Relaxed structures: amorphous SiO2/HfO2 with an oxide layer of 75% Li and 25% Be

Each slab has the added oxide between SiO2 below and HfO2 above. Learned potentials melted, quenched and relaxed it. DFT then relaxed only its middle, for up to 12 steps.

A slab (Be2Hf24Li6O101Si24), relaxed in r2SCAN:
157
Lattice="10.5 0 0 0 10.5 0 0 0 28" pbc="T T F"
O 0.076 7.246 5.381
O 2.615 6.814 5.557
O 7.717 6.801 5.911
O 5.443 2.107 6.048
O 3.907 4.44 5.962
O 1.752 9.341 6.023
O 6.523 4.466 6.099
Si 1.427 7.761 6.133
O 3.986 0.092 6.208
O 5.176 6.732 6.2
Si 9.23 7.217 6.311
Si 3.738 6.014 6.39
O 6.92 10.473 6.394
Si 5.208 3.607 6.525
O 9.103 8.836 6.496
Si 5.449 0.635 6.728
Si 6.545 5.991 6.667
Si 2.524 10.424 6.955
O 1.488 1.186 7.181
Si 8.323 10.082 7.164
O 9.348 0.839 7.366
O 10.342 3.313 7.395
O 9.539 5.99 7.355
O 1.266 7.563 7.75
Si 0.108 1.765 7.875
O 3.376 6.123 7.975
O 5.057 3.62 8.142
Si 10.142 4.735 8.175
O 5.37 0.556 8.347
O 6.45 5.825 8.317
O 2.964 9.984 8.474
O 7.96 9.428 8.591
Si 2.001 6.512 8.746
O 1.083 5.178 8.786
Si 5.653 4.68 9.205
Si 4.172 0.146 9.353
O 0.155 1.783 9.515
O 9.362 4.596 9.661
O 6.767 3.812 9.943
O 3.796 1.594 9.977
Si 8.357 9.227 10.114
O 4.46 5.046 10.223
O 2.558 6.877 10.219
O 4.48 9.639 10.516
O 9.628 10.123 10.505
Li 1.957 4.006 10.612
O 8.846 7.766 10.59
O 8.197 1.673 10.664
O 5.308 7.321 10.741
Si 9.779 1.199 10.801
O 7.004 9.512 10.934
Si 3.966 6.406 11.033
Si 7.167 2.84 11.138
Si 9.464 4.573 11.329
Si 5.603 8.801 11.277
Si 4.098 2.001 11.512
O 0.4 3.937 11.73
O 5.728 2.305 11.778
O 3.049 3.125 11.935
O 8.183 3.768 12.016
O 9.393 5.945 12.186
Si 9.234 7.531 12.161
O 3.617 0.673 12.314
O 10.438 1.358 12.269
O 3.699 6.183 12.549
O 0.116 8.273 12.58
O 5.528 8.867 12.888
Li 3.849 4.469 13.057
O 8.057 8.084 13.16
Hf 1.161 2.851 13.337
Li 9.378 0.226 13.733
Si 3.17 0.212 13.755
Si 6.865 8.991 13.833
O 2.289 9.335 13.826
O 7.339 0.051 14.006
Si 0.866 8.478 14.024
O 2.397 4.174 14.157
O 2.211 1.319 14.525
O 1.283 7.07 14.646
O 4.464 0.278 14.726
O 10.403 3.164 14.778
O 10.231 9.256 14.929
O 5.712 3.383 15.143
Li 4.342 8.062 15.191
O 6.349 8.428 15.258
Hf 6.411 1.304 15.42
Hf 2.254 5.557 15.478
O 7.954 2.604 15.703
Be 7.046 3.874 15.703
Be 4.628 3.204 16.225
O 3.758 6.59 16.207
Hf 3.05 0.652 16.49
Hf 9.584 3.701 16.49
O 7.801 4.936 16.59
O 0.717 5.007 16.726
O 7.337 0.193 16.824
O 4.826 1.747 16.792
O 3.657 4.192 16.758
O 4.122 9.438 16.836
O 1.028 10.488 16.849
Hf 9.904 9.158 16.997
Hf 6.462 8.933 17.235
O 0.379 7.679 17.535
O 8.142 7.899 17.567
O 2.452 1.898 17.917
O 9.881 2.393 17.892
Hf 4.104 5.62 18.079
O 5.59 7.218 18.096
Hf 7.511 6.016 18.334
Hf 0.745 1.092 18.517
Hf 0.845 6.034 18.506
O 2.697 7.133 18.538
Li 8.073 0.959 18.586
Hf 3.847 8.71 18.658
O 9.379 5.233 18.817
O 9.617 10.199 18.759
O 5.92 4.81 18.852
Li 3.994 2.166 19.021
O 2.389 4.76 18.993
O 5.721 9.726 18.959
O 2.414 9.996 19.016
O 0.652 0.897 20.589
O 4.142 0.897 20.588
O 7.649 0.892 20.586
O 0.655 6.144 20.57
O 4.138 6.145 20.571
O 7.648 6.139 20.568
O 0.65 3.615 20.781
O 4.15 3.616 20.782
O 7.65 3.61 20.772
O 0.653 8.869 20.771
O 4.148 8.87 20.772
O 7.65 8.865 20.765
Hf 2.4 4.732 21.06
Hf 5.901 4.727 21.055
Hf 9.4 4.726 21.055
Hf 2.4 9.988 21.069
Hf 5.9 9.983 21.064
Hf 9.402 9.982 21.064
Hf 0.65 2.145 22.176
Hf 4.15 2.146 22.175
Hf 7.65 2.143 22.172
Hf 0.652 7.392 22.156
Hf 4.148 7.394 22.157
Hf 7.65 7.391 22.151
O 5.9 0.847 22.541
O 9.4 0.845 22.544
O 2.398 6.1 22.535
O 5.898 6.098 22.522
O 9.401 6.095 22.523
O 2.399 0.85 22.551
O 2.4 3.295 22.594
O 5.903 3.292 22.594
O 9.396 3.29 22.593
O 2.4 8.542 22.588
O 5.902 8.538 22.583
O 9.399 8.536 22.581

A slab (Be2Hf24Li6O101Si24), relaxed in r2SCAN:
157
Lattice="10.5 0 0 0 10.5 0 0 0 27" pbc="T T F"
O 3.533 9.895 5
O 1.272 0.677 5.089
O 3.287 2.171 5.056
O 3.229 7.18 5.35
O 9.991 2.781 5.443
Si 2.821 0.724 5.603
O 2.45 4.68 5.567
O 5.011 3.895 5.744
O 9.232 0.253 5.792
Si 0.002 1.269 5.85
O 7.404 2.807 5.9
Si 3.462 3.5 5.963
Si 3.416 8.642 6.031
Si 2.376 6.126 6.261
Si 8.826 3.444 6.371
O 0.836 6.633 6.423
O 8.62 5.064 6.47
Si 6.089 3.212 6.747
O 1.993 8.897 6.827
O 7.237 9.408 6.918
O 4.726 8.61 6.964
Si 8.752 9.887 7.092
O 3.221 0.674 7.209
O 6.768 6.92 7.164
O 9.786 8.64 7.264
O 0.48 1.343 7.41
Si 0.744 7.982 7.353
O 5.498 1.942 7.569
O 3.233 3.182 7.562
Si 7.53 5.58 7.586
Si 6.188 8.374 7.582
O 6.457 4.384 7.799
O 3.021 6.167 7.776
O 9.069 2.975 7.913
Si 3.953 1.817 8.111
O 8.807 0.345 8.411
Si 9.789 1.639 8.47
O 1.177 7.744 8.892
O 8.271 5.655 9.058
O 6.109 8.714 9.124
Si 2.513 6.817 9.187
O 3.832 1.667 9.685
O 3.71 7.736 9.722
O 10.27 1.691 9.999
O 1.917 5.86 10.327
Si 4.991 8.539 10.261
Si 8.674 5.246 10.592
O 4.455 9.944 10.797
Li 1.605 9.551 10.94
O 9.064 3.703 10.953
O 9.88 6.239 11.007
Si 4.005 0.951 11.138
Si 9.694 2.264 11.446
O 5.81 7.787 11.384
Si 0.897 6.483 11.486
O 7.43 5.559 11.579
O 2.511 0.729 11.769
O 1.189 8.019 11.883
O 5.039 1.696 12.107
O 8.726 1.3 12.295
O 0.55 2.451 12.345
O 3.319 3.659 12.314
O 3.645 6.335 12.395
Be 4.744 3.177 12.508
O 1.202 5.474 12.754
Si 6.398 8.169 12.825
O 7.801 8.889 12.776
Si 1.467 1.262 12.944
Li 6.978 1.818 12.863
Si 2.796 5.037 12.882
O 5.951 3.93 13.077
Si 6.895 5.21 13.063
O 0.572 10.41 13.184
Be 1.02 8.764 13.371
O 6.21 6.663 13.57
O 5.221 8.914 13.658
Hf 9.02 9.983 13.989
Hf 4.04 7.285 14.076
O 10.201 8.334 14.082
O 8.065 5.117 14.173
O 2.22 1.723 14.289
O 2.4 8.358 14.32
Li 8.765 7.212 14.384
O 3.066 5.224 14.497
O 7.251 0.913 14.626
Li 5.546 10.484 14.562
Li 0.605 6.724 14.68
O 7.934 8.631 15.371
O 9.392 0.259 15.941
O 9.651 6.362 15.957
O 4.093 10.364 15.99
O 9.295 3.231 16.105
O 4.118 6.996 16.096
Hf 2.697 1.37 16.161
Hf 8.147 5.017 16.18
O 1.491 10.225 16.166
Hf 7.901 1.698 16.304
O 3.685 3.218 16.253
O 1.632 6.761 16.351
Hf 2.992 5.219 16.503
Hf 2.547 8.556 16.509
O 6.704 3.614 16.58
O 7.098 6.582 16.898
Si 7.688 8.114 16.86
O 6.328 1.335 17.524
O 1.153 1.712 17.506
O 1.281 4.717 17.584
O 6.497 8.938 17.561
Hf 0.012 10.375 17.562
Hf 5.101 3.109 17.697
Hf 0.074 6.684 17.67
Hf 10.414 3.264 17.781
Li 5.311 6.915 17.819
Hf 5.09 10.228 17.766
O 8.983 8.327 17.918
O 0.977 8.553 17.899
O 4.194 4.955 18.108
O 3.83 1.467 18.151
O 9.114 1.508 18.174
O 9.158 4.99 18.16
O 3.738 8.699 18.159
O 10.282 3.245 19.825
O 5.029 3.251 19.809
O 10.282 6.748 19.826
O 5.03 6.752 19.805
O 10.28 10.244 19.823
O 5.029 10.254 19.808
O 2.504 3.251 20.007
O 7.756 3.254 20.014
O 2.501 6.751 20.003
O 7.758 6.755 20.014
O 2.502 10.248 20.004
O 7.754 10.257 20.015
Hf 3.621 1.5 20.29
Hf 8.872 1.504 20.309
Hf 3.62 5.003 20.289
Hf 8.873 5.003 20.31
Hf 3.62 8.501 20.287
Hf 8.872 8.506 20.308
Hf 1.041 3.247 21.404
Hf 6.282 3.255 21.397
Hf 1.04 6.748 21.404
Hf 6.282 6.755 21.394
Hf 1.04 10.246 21.403
Hf 6.281 10.256 21.397
O 2.191 1.497 21.822
O 4.991 1.507 21.765
O 7.432 1.507 21.832
O 10.249 1.497 21.778
O 2.188 5.002 21.822
O 4.989 5.008 21.764
O 7.429 5.005 21.827
O 10.245 4.996 21.783
O 2.189 8.495 21.822
O 4.989 8.505 21.761
O 7.429 8.507 21.828
O 10.245 8.504 21.782

A slab (Be2Hf24Li6O101Si24), relaxed in r2SCAN:
157
Lattice="10.5 0 0 0 10.5 0 0 0 27" pbc="T T F"
O 6.418 1.572 5.051
O 6.151 4.342 5.077
O 4.098 6.416 5.052
O 1.29 6.825 5.096
O 8.534 3.008 5.224
O 9.166 7.465 5.197
O 7.341 9.453 5.358
O 0.769 2.7 5.623
Si 6.956 3.012 5.62
O 6.619 6.899 5.628
O 4.811 10.078 5.616
O 10.021 4.987 5.686
Si 5.498 5.743 5.684
Si 6.309 0.128 5.811
Si 10.364 6.546 5.827
Si 2.75 7.057 5.791
Si 7.791 7.989 5.911
Si 9.867 3.431 6.032
O 2.774 8.665 6.022
O 2.642 0.963 6.081
Si 3.431 10.082 6.445
Si 2.055 2.389 6.579
O 3.116 3.634 6.6
O 5.06 5.32 7.191
O 2.64 6.227 7.185
O 6.863 2.955 7.254
O 6.517 0.387 7.395
O 10.346 6.828 7.438
Si 3.524 4.917 7.544
O 8.091 8.083 7.519
O 9.66 3.035 7.606
O 1.585 2.335 8.137
O 3.594 10.123 8.051
Si 6.589 1.735 8.281
Si 9.029 7.041 8.358
O 8.13 5.674 8.532
O 0.665 0.271 8.609
Si 0.099 2 8.646
O 5.124 2.036 8.951
Si 2.261 10.396 9.084
O 3.559 4.774 9.179
O 7.533 1.266 9.545
Li 10.299 9.225 9.57
O 9.491 7.678 9.709
O 6.499 9.192 9.786
O 4.856 7.037 9.907
O 6.128 4.666 9.994
O 2.981 0.92 10.093
O 10.194 2.32 10.107
Si 4.724 5.439 10.106
Si 7.65 5.388 10.089
O 1.869 9.156 10.099
Si 4.422 1.585 10.34
Si 6.938 0.055 10.535
Si 6.072 7.874 10.645
Li 10.466 4.129 10.713
Li 8.576 2.665 10.921
O 8.617 4.488 10.938
O 7.213 6.769 10.89
O 5.574 0.747 11.157
O 3.972 2.822 11.254
O 8.129 10.169 11.547
O 4.166 5.223 11.731
Si 1.565 9.415 11.694
O 0.236 10.403 11.749
O 1.534 4.293 11.792
Si 3.041 3.938 11.918
O 5.569 8.442 12.055
O 1.151 8.012 12.416
Si 9.325 0.305 12.469
O 2.851 9.884 12.546
O 8.694 1.818 12.728
O 3.369 3.68 13.548
Li 0.791 4.972 13.491
Hf 5.162 5.037 13.722
Hf 4.895 8.745 13.85
Si 1.746 7.878 13.923
Be 2.663 0.047 13.959
O 1.879 1.375 13.955
O 3.329 7.511 13.966
O 9.367 10.281 14.006
O 6.276 3.475 14.269
O 5.943 6.698 14.31
O 6.521 0.046 14.413
Hf 7.552 1.667 14.455
Si 2.42 2.727 14.564
O 0.955 6.612 14.57
O 1.432 9.252 14.824
O 3.974 10.336 14.775
O 1.175 3.673 14.969
O 4.397 5.084 15.572
Hf 10.394 10.37 15.73
O 9.172 1.701 15.764
O 3.471 2.424 15.816
O 5.304 8.529 15.906
O 9.631 8.492 16.114
O 6.443 1.812 16.343
O 9.758 5.09 16.27
Hf 5.365 10.495 16.337
Hf 5.265 3.393 16.405
Hf 0.267 6.878 16.426
Hf 5.494 6.667 16.487
Hf 0.046 3.099 16.597
O 1.128 1.206 16.684
O 6.542 4.74 17.052
O 7.279 7.046 17.255
O 1.817 7.165 17.542
O 6.928 10.009 17.509
Hf 8.341 5.219 17.741
Hf 8.347 8.741 17.749
Hf 2.743 1.84 17.752
O 1.558 3.487 17.823
O 4.049 0.193 17.868
Li 8.067 1.256 17.868
O 9.643 10.286 17.987
O 4.33 3.196 18.135
O 9.23 3.394 18.13
Li 2.445 5.155 18.078
O 4.305 7.004 18.109
O 9.579 6.848 18.199
Be 2.969 7.8 18.295
O 3.069 1.6 19.791
O 8.319 1.6 19.794
O 3.069 5.102 19.792
O 8.319 5.101 19.794
O 3.07 8.6 19.791
O 8.319 8.598 19.793
O 0.346 1.597 19.994
O 5.598 1.599 19.989
O 0.347 5.096 19.992
O 5.598 5.098 19.988
O 0.347 8.597 19.991
O 5.597 8.599 19.988
Hf 4.486 3.35 20.275
Hf 9.735 3.346 20.28
Hf 4.485 6.849 20.274
Hf 9.735 6.846 20.279
Hf 9.736 10.345 20.279
Hf 4.486 10.35 20.276
Hf 1.822 1.596 21.379
Hf 7.071 1.598 21.379
Hf 1.822 5.096 21.379
Hf 7.072 5.098 21.379
Hf 1.823 8.595 21.378
Hf 7.07 8.598 21.378
O 3.117 3.348 21.747
O 3.119 6.849 21.75
O 3.119 10.348 21.748
O 0.677 3.347 21.807
O 5.926 3.35 21.802
O 8.367 3.35 21.753
O 0.678 6.846 21.804
O 5.927 6.849 21.8
O 8.368 6.849 21.753
O 0.677 10.345 21.804
O 5.926 10.349 21.801
O 8.368 10.347 21.751

A slab (Be2Hf24Li6O101Si24), relaxed in r2SCAN:
157
Lattice="10.5 0 0 0 10.5 0 0 0 27" pbc="T T F"
O 2.559 4.74 5.035
O 4.433 6.752 5.049
O 5.259 4.156 5.104
O 10.474 4.151 5.372
Si 4.066 5.213 5.483
O 2.59 8.597 5.481
O 5.133 9.379 5.544
O 5.955 1.586 5.589
O 7.864 3.404 5.782
O 10.284 9.016 5.76
Si 4.122 8.143 5.888
Si 6.244 3.152 5.969
Si 1.242 4.993 5.987
O 0.971 6.608 6.018
O 7.634 10.082 6.046
Si 6.064 0.06 6.203
Si 1.165 8.214 6.189
Si 9.262 3.897 6.447
Si 8.955 9.348 6.685
O 3.843 5.244 7.082
O 9.126 5.378 7.089
O 8.441 7.936 7.259
O 5.896 3.523 7.515
O 1.379 4.453 7.538
O 4.256 7.725 7.486
O 5.434 0.229 7.703
O 9.848 2.943 7.661
O 1.408 8.662 7.722
O 6.817 6.023 7.862
Si 8.358 6.497 7.939
O 9.446 10.3 7.899
Si 3.867 6.323 8.275
Si 0.545 3.571 8.635
Si 6.134 4.733 8.576
O 2.517 6.669 9.077
Si 6.156 10.387 9.121
O 7.486 0.868 9.232
Si 2.024 8.225 9.191
O 4.877 5.542 9.31
O 6.47 8.852 9.304
Si 8.962 0.25 9.38
O 8.725 6.525 9.518
O 1.501 2.743 9.554
O 7.287 4.297 9.666
O 10.114 4.389 9.739
O 10.15 1.151 9.918
O 3.36 8.932 9.899
O 2.556 0.815 10.087
Si 8.68 5.007 10.228
O 5.147 0.428 10.266
Li 5.323 7.764 10.277
O 0.863 8.312 10.327
Li 7.672 7.962 10.361
Si 1.127 1.435 10.574
O 8.739 9.628 10.634
Si 3.696 10.383 10.666
O 6.419 7.314 11.71
O 1.057 0.007 11.77
O 8.757 5.051 11.791
Si 0.931 8.903 11.847
O 0.745 2.383 11.937
Li 10.42 4.211 11.926
Si 8.836 9.793 12.248
O 3.694 10.315 12.265
O 9.084 0.837 12.662
Li 7.235 5.176 12.735
O 10.028 8.752 12.697
O 1.99 8.094 12.76
Si 10.298 1.81 13.152
Si 6.524 7.916 13.17
O 7.676 9.141 13.195
Li 2.224 0.514 13.348
Be 4.519 10.45 13.576
O 9.795 3.275 13.746
O 5.216 8.796 13.66
O 5.911 4.022 13.788
O 4.836 1.428 14.091
O 6.839 6.629 14.197
Hf 3.334 8.146 14.176
O 0.642 1.075 14.312
Si 5.97 2.553 14.451
Be 5.593 5.429 14.483
O 4.188 6.296 14.468
O 7.385 1.819 14.617
Li 9.227 8.933 14.656
O 3.352 10.088 14.802
Si 9.964 3.813 15.28
O 1.01 3.752 15.745
O 9.075 5.06 15.731
O 8.958 7.809 16.049
O 5.548 2.601 16.105
O 5.814 5.162 16.13
O 2.62 7.692 16.056
O 9.227 10.439 16.089
Hf 4.14 0.92 16.291
Hf 0.446 1.132 16.344
O 9.319 2.612 16.294
O 5.948 10.454 16.331
O 2.356 1.79 16.444
Hf 7.559 6.386 16.4
Hf 7.617 1.05 16.496
Hf 4.189 6.374 16.547
O 5.778 7.682 16.454
O 0.82 9.909 17.262
O 3.727 4.644 17.499
Hf 2.019 3.5 17.644
O 3.883 9.902 17.649
Hf 9.345 8.829 17.662
Hf 5.67 3.7 17.799
O 7.514 4.795 17.85
Hf 2.232 8.628 17.855
Hf 5.844 9.064 17.884
O 7.65 9.951 18.005
Hf 9.25 3.852 18.103
O 0.5 4.667 18.1
O 0.419 2.121 18.191
O 4.199 2.194 18.188
O 7.428 2.271 18.152
O 7.619 7.434 18.199
O 3.966 7.414 18.272
O 0.487 7.623 18.255
O 2.258 0.405 19.82
O 5.756 0.406 19.82
O 9.26 0.405 19.821
O 2.256 5.656 19.819
O 5.758 5.656 19.819
O 9.259 5.656 19.817
O 2.258 2.931 20.012
O 5.758 2.931 20.015
O 9.255 2.931 20.012
O 2.257 8.183 20.011
O 5.758 8.182 20.014
O 9.257 8.182 20.012
Hf 0.506 1.816 20.302
Hf 4.007 1.816 20.303
Hf 7.506 1.817 20.303
Hf 0.506 7.066 20.301
Hf 4.007 7.067 20.301
Hf 7.507 7.067 20.301
Hf 2.258 4.402 21.401
Hf 5.758 4.403 21.402
Hf 9.257 4.403 21.402
Hf 2.258 9.652 21.403
Hf 5.758 9.653 21.404
Hf 9.259 9.652 21.404
O 0.508 0.447 21.777
O 4.007 0.446 21.778
O 7.507 0.445 21.777
O 0.507 3.255 21.825
O 4.008 3.255 21.828
O 7.507 3.254 21.83
O 0.506 5.697 21.775
O 4.006 5.697 21.775
O 7.509 5.696 21.775
O 0.508 8.504 21.826
O 4.006 8.504 21.827
O 7.508 8.504 21.829

A slab (Be2Hf24Li6O101Si24), relaxed in r2SCAN:
157
Lattice="10.5 0 0 0 10.5 0 0 0 27" pbc="T T F"
O 8.712 0.802 5.099
O 0.924 1.578 5.213
O 3.571 0.845 5.266
O 9.361 3.34 5.341
O 3.072 6.178 5.254
O 2.744 3.464 5.354
O 8.337 8.736 5.54
O 6.132 10.405 5.497
Si 9.87 1.815 5.678
O 0.664 5.128 5.662
O 4.128 8.732 5.724
Si 2.43 1.911 5.782
O 8.807 6.131 5.75
Si 7.721 10.218 5.842
Si 2.249 4.91 5.903
Si 4.583 10.281 6.024
Si 9.651 4.77 6.084
Si 3.612 7.319 6.311
Si 8.448 7.494 6.58
O 4.711 6.505 7.189
O 9.931 1.533 7.282
O 7.008 7.413 7.274
O 2.352 7.602 7.32
O 2.51 1.845 7.41
O 2.392 4.998 7.528
O 7.852 10.403 7.455
O 4.439 0.126 7.626
O 9.295 4.494 7.657
O 9.434 7.773 7.858
O 7.606 2.42 7.951
O 6.715 4.896 8.039
Si 6.062 6.389 8.049
Si 8.604 1.15 8.136
Si 3.667 1.329 8.428
Si 7.96 3.932 8.409
Si 2.115 6.365 8.359
O 4.771 2.489 8.804
O 0.679 6.438 9.075
Si 9.938 7.438 9.305
O 5.853 6.995 9.514
O 3.08 6.748 9.586
O 8.828 0.683 9.674
Li 2.027 9.432 9.745
O 3.154 0.605 9.819
O 10.34 8.916 9.887
O 8.284 3.759 10.017
O 8.802 6.565 10.008
O 0.778 0.772 10.146
O 4.669 4.797 10.107
Si 4.353 3.249 10.245
O 2.701 3 10.282
Si 9.953 10.392 10.54
Si 2.089 1.545 10.7
Si 5.375 6.098 10.77
Si 2.872 7.058 11.178
O 2.264 8.54 11.354
O 6.729 5.594 11.46
Si 8.109 6.433 11.468
O 5.024 2.744 11.629
Si 8.614 3.627 11.6
O 4.403 6.928 11.738
O 9.896 2.665 11.872
O 1.97 5.978 11.912
O 7.89 7.871 12.022
O 9.067 5.174 12.148
O 9.728 10.146 12.113
O 1.833 1.632 12.282
O 10.436 7.703 12.495
Be 1.219 8.617 12.502
O 7.442 3.153 12.593
Be 9.061 8.621 12.623
Si 0.602 2.468 12.984
Si 5.833 3.078 13.056
Hf 0.476 5.911 13.236
O 1.021 3.928 13.431
O 5.431 4.439 13.817
O 1.529 9.227 13.853
O 5.66 1.874 14.103
O 8.711 8.953 14.151
O 0.207 1.605 14.292
Li 8.243 4.594 14.525
Hf 10.358 10.033 14.49
O 6.798 6.551 14.591
Li 2.786 7.76 14.637
Li 2.579 4.331 14.661
O 9.505 6.025 14.822
O 1.63 6.168 14.805
Hf 8.185 7.523 15.504
Hf 5.591 5.409 15.716
O 4.233 6.964 15.858
O 4.01 0.408 16.044
O 9.209 0.525 15.99
O 4.01 3.802 15.975
O 10.373 8.219 15.967
Hf 5.25 2.043 16.067
O 9.384 3.763 16.072
O 1.38 3.722 16.171
Hf 0.36 5.436 16.343
O 1.068 0.017 16.402
O 6.608 3.617 16.416
Hf 0.116 2.066 16.509
Li 5.577 9.627 16.72
O 7.297 5.949 17.023
O 7.448 8.794 16.952
O 6.514 0.886 17.075
Si 0.521 9.109 17.126
Hf 8.178 0.111 17.614
Hf 2.959 0.276 17.648
Hf 8.171 4.144 17.622
O 1.961 5.755 17.59
Hf 2.902 3.783 17.656
Hf 3.44 7.186 17.668
O 1.948 8.693 17.712
O 1.72 1.98 17.825
O 4.242 2.108 18.071
O 9.318 2.082 18.087
O 4.488 5.479 18.122
O 9.716 5.454 18.058
O 4.396 9.06 18.129
O 9.861 9.342 18.198
Li 7.19 7.361 18.302
O 3.164 0.318 19.78
O 8.417 0.312 19.778
O 3.165 3.805 19.771
O 8.419 3.824 19.77
O 3.17 7.295 19.777
O 8.422 7.323 19.769
O 0.443 0.314 19.985
O 5.689 0.315 19.974
O 0.442 3.816 19.972
O 5.694 3.814 19.958
O 0.449 7.317 19.969
O 5.695 7.311 19.96
Hf 4.573 2.066 20.261
Hf 9.83 2.067 20.263
Hf 4.574 5.561 20.255
Hf 9.829 5.569 20.256
Hf 4.581 9.06 20.258
Hf 9.829 9.064 20.268
Hf 1.914 0.312 21.368
Hf 7.161 0.316 21.359
Hf 1.913 3.812 21.36
Hf 7.158 3.819 21.351
Hf 1.913 7.308 21.362
Hf 7.163 7.314 21.351
O 3.204 2.065 21.737
O 8.45 2.073 21.725
O 3.203 5.552 21.731
O 8.45 5.573 21.722
O 3.205 9.056 21.725
O 8.453 9.065 21.734
O 0.763 2.067 21.793
O 6.011 2.071 21.784
O 0.76 5.567 21.789
O 6.008 5.565 21.78
O 0.765 9.059 21.798
O 6.014 9.062 21.782

A slab (Be2Hf24Li6O101Si24), relaxed in r2SCAN:
157
Lattice="10.5 0 0 0 10.5 0 0 0 27" pbc="T T F"
O 4.519 5.859 5.049
O 6.736 7.377 5.188
O 4.384 8.617 5.151
O 4.951 3.143 5.384
O 8.844 5.83 5.527
O 5.227 0.574 5.586
Si 5.155 7.275 5.572
O 8.979 3.137 5.725
O 2.621 10.382 5.838
O 0.638 4.596 5.983
Si 4.517 4.554 6.04
Si 8.043 7.101 6.123
Si 4.161 9.939 6.058
O 8.569 0.456 6.232
Si 9.541 4.578 6.242
O 9.036 8.365 6.185
O 1.422 2.11 6.293
Si 5.426 1.963 6.401
Si 8.461 1.982 6.747
O 3.075 4.313 6.734
Si 1.624 3.633 6.847
Si 1.598 0.597 6.874
O 6.899 2.22 6.966
Si 9.264 9.726 7.022
O 5.689 4.797 7.147
O 0.322 10.137 7.066
O 5.017 7.252 7.199
O 7.51 6.721 7.621
O 4.37 9.854 7.697
O 4.508 1.939 7.755
O 9.303 4.631 7.876
Si 6.006 6.187 7.919
O 9.339 2.092 8.129
O 2.257 0.732 8.352
O 1.1 3.578 8.4
Si 3.866 0.668 8.538
O 8.564 9.489 8.489
Si 10.008 3.449 8.761
Li 6.318 1.821 9.157
O 5.739 5.848 9.423
O 4.653 0.712 9.94
Si 8.697 10.229 9.924
O 7.731 1.026 10.014
O 10.271 10.494 10.187
O 9.608 3.648 10.348
O 4.084 7.509 10.491
Si 5.332 6.518 10.824
O 2.083 9.423 10.89
O 8.099 9.272 11.057
O 6.64 7.26 11.358
Be 7.543 1.301 11.538
Si 3.3 8.525 11.498
Si 0.749 10.224 11.464
Si 4.764 0.56 11.604
O 5.025 5.294 11.813
Si 8.976 3.527 11.944
Si 7.98 7.921 11.929
O 9.35 7.088 12.042
O 4.468 9.527 12.013
O 6.186 1.039 12.149
O 1.114 1.204 12.057
O 7.448 4.187 12.056
O 3.665 1.551 12.151
Li 0.2 5.839 12.218
O 8.704 1.964 12.28
O 2.693 7.559 12.6
O 10.459 9.458 12.623
Si 6.111 4.715 12.904
O 9.994 4.221 13.005
Si 2.346 1.538 13.113
Li 9.657 0.739 13.433
O 7.783 8.366 13.499
O 2.31 3.032 13.684
O 5.328 3.565 13.734
Li 6.085 1.909 13.893
O 6.485 5.885 13.935
Hf 9.851 8.02 14.021
O 2.409 0.327 14.14
O 0.958 6.623 14.136
Si 2.573 7.069 14.141
O 3.454 5.796 14.435
O 8.988 6.235 14.742
O 8.691 0.228 14.926
Hf 3.639 3.893 14.971
O 2.976 8.359 15.049
Hf 10.304 4.815 15.066
O 0.516 9.217 15.138
Be 2.016 9.699 15.108
Hf 7.033 7.308 15.175
O 6.307 9.592 15.698
O 6.46 1.688 15.787
Si 7.366 0.329 15.854
O 1.681 4.279 15.937
O 3.503 2.16 16.018
O 9.11 3.494 15.963
O 8.763 8.276 16.028
Li 7.156 4.243 16.131
O 5.217 7.381 16.074
O 5.197 4.258 16.565
Hf 4.339 9.27 16.551
Hf 9.991 9.891 16.682
O 2.339 9.976 16.727
O 7.298 5.983 16.858
O 0.001 5.874 17.111
O 0.337 1.138 17.165
O 8.221 0.445 17.3
Hf 2.452 1.356 17.515
Hf 5.33 2.415 17.459
O 4.436 0.519 17.645
Hf 9.115 2.365 17.616
Hf 5.238 6.35 17.741
Hf 8.826 7.064 17.72
Hf 1.628 4.901 17.805
O 3.357 5.777 17.761
Li 1.961 8.227 17.872
O 7.224 3.039 18.138
O 3.959 8.233 18.143
O 10.472 8.521 18.096
O 3.482 3.044 18.285
O 0.268 3.37 18.278
O 7.182 8.084 18.252
O 1.952 1.785 19.826
O 5.445 1.783 19.828
O 8.939 1.782 19.828
O 1.949 7.041 19.801
O 5.442 7.036 19.805
O 8.941 7.038 19.802
O 1.949 4.311 20.011
O 5.444 4.309 20.022
O 8.945 4.308 20.017
O 1.951 9.568 19.999
O 5.454 9.566 20.003
O 8.949 9.566 20
Hf 0.197 3.197 20.309
Hf 3.696 3.193 20.313
Hf 7.194 3.195 20.315
Hf 3.701 8.449 20.281
Hf 7.199 8.448 20.284
Hf 0.2 8.451 20.28
Hf 1.952 0.527 21.404
Hf 5.452 0.527 21.406
Hf 8.949 0.527 21.405
Hf 1.948 5.789 21.39
Hf 5.445 5.789 21.397
Hf 8.946 5.789 21.392
O 0.198 1.822 21.779
O 3.698 1.821 21.788
O 7.194 1.823 21.789
O 0.199 4.641 21.826
O 3.693 4.639 21.834
O 7.197 4.642 21.832
O 0.196 7.081 21.752
O 3.694 7.081 21.759
O 7.194 7.081 21.76
O 0.201 9.879 21.818
O 3.702 9.877 21.818
O 7.203 9.878 21.823
